Relaxed structures: I41/amd YVO4(110) on R-3 Y6WO12(01-12)

2 cells of YVO4(110) on 1 of Y6WO12(01-12), with [001] along [01-1-1]; the film is strained by +2.1% and −3.1% in the plane and +1.4% along its normal. The learned potential PET-MAD placed the film on the substrate, for up to three pairs of terminations. DFT then relaxed up to 6 Å on each side of the interface, with the rest of the substrate held and the rest of the film rigid, and the same atoms of each slab alone.

The interface (124 O, 16 V, 5 W and 46 Y atoms), relaxed in r2SCAN+rVV10:
191
Lattice="6.4185 0 0 0 9.7368 0 0 0 53.76" pbc="T T F"
Y 4.757 5.492 6.609
O 5.141 3.493 6.86
O 2.298 8.449 7.253
O 2.605 1.571 7.546
O 6.058 6.76 7.478
Y 0.389 2.398 7.812
O 3.641 5.606 8.349
Y 1.548 6.46 8.419
W 2.592 9.689 8.533
O 1.448 4.049 8.623
O 4.447 9.332 8.686
Y 3.52 3.224 8.92
O 0.802 0.462 8.997
O 5.582 2.84 9.543
Y 4.769 7.244 9.569
O 2.404 8.078 9.787
O 3.182 1.252 10.139
O 0.284 6.129 10.165
Y 5.463 0.798 10.504
Y 0.582 4.056 10.849
O 2.951 3.86 11.139
O 5.742 8.454 11.113
O 3.769 6.449 11.605
Y 1.265 7.478 11.689
O 0.52 2.073 11.774
Y 2.526 1.447 12.377
O 5.376 4.354 12.514
O 4.63 0.777 12.589
W 3.518 4.868 12.684
O 2.406 8.96 12.779
O 1.66 5.382 12.854
Y 4.51 8.29 12.991
O 0.095 7.718 13.627
Y 5.769 2.277 13.685
O 3.3 3.273 13.757
O 4.08 5.95 14.187
O 1.274 1.242 14.277
Y 0.039 5.698 14.543
Y 1.545 8.907 14.894
O 0.31 3.626 15.161
O 3.923 8.655 15.25
O 4.702 1.595 15.68
Y 2.234 2.592 15.753
O 1.489 6.888 15.81
Y 3.493 6.315 16.447
O 6.343 9.223 16.584
O 5.596 5.646 16.659
W 4.485 0 16.754
O 3.373 4.091 16.848
O 2.627 0.514 16.923
Y 5.477 3.422 17.061
O 1.062 2.849 17.697
Y 0.318 7.145 17.754
O 4.267 8.141 17.827
O 5.047 1.081 18.257
O 2.241 6.111 18.347
Y 1.006 0.83 18.613
Y 2.512 4.038 18.964
O 1.277 8.495 19.23
O 4.889 3.787 19.32
O 5.669 6.464 19.75
Y 3.2 7.46 19.822
O 2.456 2.019 19.88
Y 4.46 1.447 20.516
O 0.145 0.777 20.728
O 0.891 4.354 20.654
W 5.452 4.868 20.823
O 4.34 8.96 20.918
O 3.594 5.382 20.993
Y 0.025 8.29 21.13
O 2.021 7.655 21.718
Y 1.293 2.273 21.857
O 5.224 3.26 21.913
O 5.969 5.906 22.324
O 3.211 1.29 22.395
Y 1.947 5.657 22.628
Y 3.481 8.921 22.991
O 5.761 8.562 23.362
O 2.253 3.585 23.508
O 0.156 1.754 23.864
Y 4.232 2.577 23.884
O 3.352 6.873 23.93
O 1.678 9.14 24.366
O 1.007 5.695 24.64
Y 5.33 6.396 24.636
W 6.369 0.07 24.817
O 4.533 0.519 24.827
O 5.093 4.177 25.229
Y 0.871 3.553 25.31
Y 2.023 7.301 25.659
O 6.137 8.198 25.966
O 0.617 0.895 26.329
O 4.088 6.458 26.589
O 2.421 3.232 26.813
O 0.807 5.866 27.205
Y 4.128 4.442 27.407
O 3.801 0.518 27.509
O 5.709 2.752 27.501
O 2.363 7.938 27.822
Y 4.782 8.117 27.821
Y 1.636 1.645 28.199
V 4.806 1.585 28.363
V 1.48 6.638 28.52
O 5.946 0.548 29.11
O 3.665 2.525 29.245
O 2.61 5.493 29.173
O 0.157 7.435 29.311
O 5.224 4.804 29.662
O 1.019 3.066 29.936
O 2.019 0.221 30.002
O 4.163 8.129 29.993
V 6.302 4.062 30.75
Y 3.089 4.109 30.882
V 3.08 9.03 30.932
Y 6.314 8.964 30.951
O 0.951 5.082 31.658
O 4.226 0.198 31.83
O 5.189 3.217 31.763
O 1.956 8.079 31.822
O 0.381 0.768 32.511
O 2.573 2.615 32.514
O 3.593 5.643 32.482
O 5.79 7.488 32.54
V 1.477 1.684 33.432
Y 4.687 1.685 33.423
Y 1.478 6.553 33.423
V 4.687 6.553 33.432
O 2.596 0.784 34.368
O 0.361 2.586 34.368
O 5.806 5.652 34.368
O 3.571 7.454 34.368
O 5.175 0.15 35.026
O 4.202 3.217 35.031
O 1.966 5.018 35.026
O 0.993 8.085 35.031
V 3.083 4.119 35.965
Y 6.294 4.119 35.974
Y 3.084 8.987 35.974
V 6.292 8.987 35.965
O 0.977 0.13 36.923
O 1.977 3.243 36.925
O 4.187 4.998 36.923
O 5.186 8.111 36.925
O 3.58 0.808 37.565
O 5.791 2.563 37.566
O 0.371 5.677 37.565
O 2.582 7.431 37.566
Y 1.478 1.685 38.516
V 4.687 1.684 38.525
V 1.477 6.553 38.525
Y 4.687 6.553 38.516
O 5.806 0.784 39.461
O 3.571 2.586 39.461
O 2.596 5.652 39.461
O 0.361 7.454 39.461
O 1.966 0.15 40.119
O 0.993 3.217 40.123
O 5.175 5.018 40.119
O 4.202 8.085 40.123
Y 3.084 4.119 41.066
V 6.292 4.119 41.058
V 3.083 8.987 41.058
Y 6.294 8.987 41.066
O 4.182 0.169 41.987
O 5.19 3.207 41.992
O 0.973 5.038 41.987
O 1.981 8.075 41.992
O 0.373 0.777 42.688
O 2.58 2.602 42.695
O 3.582 5.645 42.688
O 5.789 7.471 42.695
V 1.478 1.684 43.606
V 4.688 6.552 43.606
Y 4.688 1.684 43.651
Y 1.479 6.553 43.651
O 2.583 0.739 44.513
O 0.377 2.62 44.523
O 5.792 5.607 44.513
O 3.586 7.488 44.523
O 5.193 0.241 45.301
O 4.187 3.112 45.317
O 1.984 5.109 45.301
O 0.978 7.981 45.317
Y 6.296 4.121 46.054
Y 3.087 8.989 46.054
V 3.084 4.118 46.258
V 6.294 8.986 46.258
O 1.11 0.021 47.119
O 1.846 3.362 47.13
O 4.319 4.889 47.119
O 5.055 8.231 47.13

The strained slab of I41/amd YVO4(110) alone (64 O, 16 V and 16 Y atoms), relaxed in r2SCAN+rVV10:
96
Lattice="6.4185 0 0 0 9.7368 0 0 0 33.6" pbc="T T F"
O 3.438 0.939 6.934
O 5.925 2.444 6.931
O 0.228 5.807 6.934
O 2.715 7.312 6.931
V 4.68 1.694 7.802
V 1.47 6.563 7.803
Y 1.472 1.695 7.982
Y 4.68 6.563 7.982
O 3.59 2.697 8.75
O 5.765 0.696 8.758
O 2.556 5.564 8.757
O 0.381 7.565 8.751
O 1.966 0.2 9.525
O 0.974 3.189 9.525
O 5.175 5.068 9.525
O 4.183 8.057 9.525
Y 3.075 4.128 10.404
V 6.284 4.128 10.436
V 3.074 8.997 10.436
Y 6.284 8.996 10.404
O 4.167 0.175 11.361
O 5.19 3.213 11.36
O 0.958 5.043 11.361
O 1.98 8.081 11.36
O 0.373 0.774 12.053
O 2.565 2.614 12.053
O 3.582 5.642 12.053
O 5.774 7.483 12.053
V 1.469 1.694 12.986
Y 4.679 1.694 12.977
Y 1.469 6.563 12.977
V 4.678 6.562 12.986
O 2.588 0.793 13.922
O 0.353 2.595 13.923
O 5.797 5.661 13.922
O 3.562 7.463 13.923
O 5.167 0.159 14.581
O 4.194 3.226 14.585
O 1.958 5.028 14.581
O 0.984 8.095 14.585
V 3.074 4.128 15.519
Y 6.285 4.128 15.528
Y 3.076 8.997 15.528
V 6.284 8.997 15.519
O 0.969 0.139 16.477
O 1.969 3.252 16.479
O 4.178 5.008 16.477
O 5.178 8.121 16.479
O 3.572 0.818 17.12
O 5.783 2.572 17.12
O 0.362 5.686 17.12
O 2.574 7.441 17.12
Y 1.469 1.694 18.07
V 4.678 1.694 18.079
V 1.469 6.562 18.079
Y 4.679 6.563 18.07
O 5.797 0.793 19.015
O 3.562 2.595 19.015
O 2.588 5.661 19.015
O 0.353 7.463 19.015
O 1.958 0.159 19.673
O 0.984 3.226 19.677
O 5.167 5.028 19.673
O 4.194 8.095 19.677
Y 3.076 4.128 20.62
V 6.284 4.128 20.612
V 3.074 8.997 20.612
Y 6.285 8.997 20.62
O 4.174 0.178 21.541
O 5.182 3.216 21.546
O 0.965 5.047 21.541
O 1.973 8.084 21.546
O 0.365 0.786 22.242
O 2.572 2.611 22.25
O 3.574 5.654 22.242
O 5.781 7.48 22.25
V 1.47 1.693 23.16
Y 4.68 1.693 23.205
Y 1.47 6.562 23.205
V 4.679 6.562 23.16
O 2.574 0.748 24.067
O 0.368 2.629 24.077
O 5.784 5.617 24.067
O 3.578 7.498 24.077
O 5.185 0.25 24.856
O 4.179 3.122 24.871
O 1.976 5.119 24.856
O 0.97 7.99 24.871
Y 6.288 4.13 25.608
Y 3.079 8.999 25.608
V 3.076 4.127 25.812
V 6.285 8.995 25.812
O 1.102 0.03 26.673
O 1.837 3.372 26.684
O 4.311 4.898 26.673
O 5.047 8.24 26.684

The interface (124 O, 16 V, 5 W and 46 Y atoms), relaxed in r2SCAN+rVV10:
191
Lattice="6.4185 0 0 0 9.7368 0 0 0 56" pbc="T T F"
O 6.116 1.258 7.444
Y 6.283 9.087 8.264
O 2.111 8.631 8.472
O 6.152 7.045 8.927
O 2.733 1.651 8.979
Y 0.535 2.374 8.954
Y 1.646 6.368 9.668
O 4.524 9.268 9.731
O 1.423 4.129 9.906
O 3.716 5.506 9.878
W 2.695 9.717 9.874
O 0.73 0.428 10.102
Y 3.487 3.418 10.328
O 5.558 2.807 10.648
Y 4.873 7.079 10.757
O 2.448 8.135 11.009
O 3.169 1.045 11.458
O 0.381 6.11 11.467
Y 5.491 0.79 11.756
Y 0.536 4.03 12.056
O 5.745 8.457 12.356
O 2.902 3.747 12.462
O 3.763 6.407 12.88
O 0.501 2.033 12.99
Y 1.268 7.479 12.957
Y 2.526 1.447 13.65
O 5.376 4.354 13.787
O 4.63 0.777 13.862
W 3.518 4.868 13.957
O 1.66 5.382 14.127
O 2.406 8.96 14.052
Y 4.51 8.29 14.264
O 0.095 7.718 14.9
Y 5.769 2.277 14.958
O 3.3 3.273 15.03
O 4.08 5.95 15.46
O 1.274 1.242 15.55
Y 0.039 5.698 15.816
Y 1.545 8.907 16.167
O 0.31 3.626 16.433
O 3.923 8.655 16.523
O 4.702 1.595 16.953
Y 2.234 2.592 17.026
O 1.489 6.888 17.083
Y 3.493 6.315 17.72
O 5.596 5.646 17.932
O 6.343 9.223 17.857
W 4.485 0 18.026
O 3.373 4.091 18.121
O 2.627 0.514 18.196
Y 5.477 3.422 18.333
O 1.062 2.849 18.97
Y 0.318 7.145 19.027
O 4.267 8.141 19.1
O 5.047 1.081 19.529
O 2.241 6.111 19.619
Y 1.006 0.83 19.886
Y 2.512 4.038 20.237
O 1.277 8.495 20.503
O 4.889 3.787 20.593
O 5.669 6.464 21.023
Y 3.2 7.46 21.095
O 2.456 2.019 21.153
Y 4.46 1.447 21.789
O 0.891 4.354 21.926
O 0.145 0.777 22.001
W 5.452 4.868 22.096
O 4.34 8.96 22.191
O 3.594 5.382 22.265
Y 0.025 8.29 22.403
O 2.03 7.699 23.045
Y 1.267 2.276 23.104
O 5.222 3.236 23.128
O 6.013 5.917 23.596
O 3.171 1.241 23.664
Y 1.948 5.682 23.967
Y 3.494 8.908 24.28
O 2.203 3.602 24.677
O 5.871 8.627 24.695
O 0.141 1.628 25.061
Y 4.199 2.68 25.058
O 3.451 6.861 25.215
Y 5.4 6.317 26.04
O 1.832 9.141 26.013
O 5.239 4.19 26.054
O 1.105 5.693 26.115
W 6.385 0.033 26.179
O 4.454 0.614 26.162
Y 0.812 3.439 26.506
Y 2.365 7.078 27.105
O 5.965 8.438 27.406
O 0.623 1.135 27.539
Y 2.89 0.816 27.648
O 2.59 2.947 27.715
O 4.243 6.461 27.968
O 0.015 3.732 28.729
O 2.919 8.685 28.838
O 1.056 6.727 29.046
O 4.468 1.613 29.065
Y 5.135 7.661 29.512
V 5.294 2.912 29.725
Y 1.994 3.144 29.845
V 1.928 7.818 29.989
O 4.084 3.918 30.499
O 0.726 8.783 30.668
O 6.411 2.278 30.855
O 3.131 7.048 30.9
O 2.466 1.411 31.221
O 5.709 6.322 31.314
O 4.656 9.353 31.287
O 1.588 4.628 31.389
V 3.58 0.537 32.208
Y 0.343 0.572 32.286
Y 3.66 5.379 32.279
V 0.384 5.452 32.29
O 2.467 9.363 33.15
O 4.668 1.478 33.152
O 5.702 4.486 33.178
O 1.41 6.384 33.252
O 0.888 2.07 33.907
O 3.082 3.917 33.904
O 4.102 6.922 33.907
O 6.276 8.801 33.912
V 1.98 2.995 34.831
Y 5.19 2.995 34.822
Y 1.98 7.864 34.822
V 5.189 7.863 34.831
O 3.099 2.094 35.767
O 0.864 3.896 35.767
O 6.308 6.963 35.767
O 4.073 8.764 35.767
O 5.678 1.46 36.425
O 4.705 4.527 36.429
O 2.469 6.329 36.425
O 1.495 9.396 36.429
V 0.376 0.561 37.364
Y 3.587 0.561 37.372
Y 0.378 5.429 37.372
V 3.585 5.429 37.364
O 1.48 1.44 38.321
O 2.479 4.553 38.324
O 4.689 6.309 38.321
O 5.689 9.422 38.324
O 4.082 2.119 38.964
O 6.294 3.873 38.965
O 0.873 6.987 38.964
O 3.085 8.742 38.965
Y 1.98 2.995 39.914
V 5.189 2.995 39.923
V 1.98 7.863 39.923
Y 5.19 7.864 39.914
O 6.308 2.094 40.86
O 4.073 3.896 40.86
O 3.099 6.963 40.86
O 0.864 8.764 40.86
O 2.469 1.46 41.518
O 1.495 4.527 41.522
O 5.678 6.329 41.518
O 4.705 9.396 41.522
Y 0.378 0.561 42.465
V 3.585 0.561 42.456
V 0.376 5.429 42.456
Y 3.587 5.429 42.465
O 4.685 1.48 43.385
O 5.693 4.517 43.391
O 1.476 6.348 43.385
O 2.484 9.385 43.391
O 0.876 2.087 44.087
O 3.083 3.912 44.094
O 4.085 6.956 44.087
O 6.292 8.781 44.094
V 1.981 2.994 45.004
Y 5.191 2.994 45.049
Y 1.981 7.863 45.049
V 5.19 7.863 45.004
O 3.085 2.049 45.911
O 0.879 3.93 45.921
O 6.295 6.918 45.911
O 4.089 8.799 45.921
O 5.696 1.551 46.7
O 4.69 4.423 46.715
O 2.487 6.42 46.7
O 1.48 9.291 46.715
Y 3.59 0.563 47.453
Y 0.38 5.431 47.453
V 0.378 0.56 47.657
V 3.587 5.428 47.657
O 1.613 1.331 48.518
O 2.348 4.673 48.529
O 4.822 6.199 48.518
O 5.558 9.541 48.529
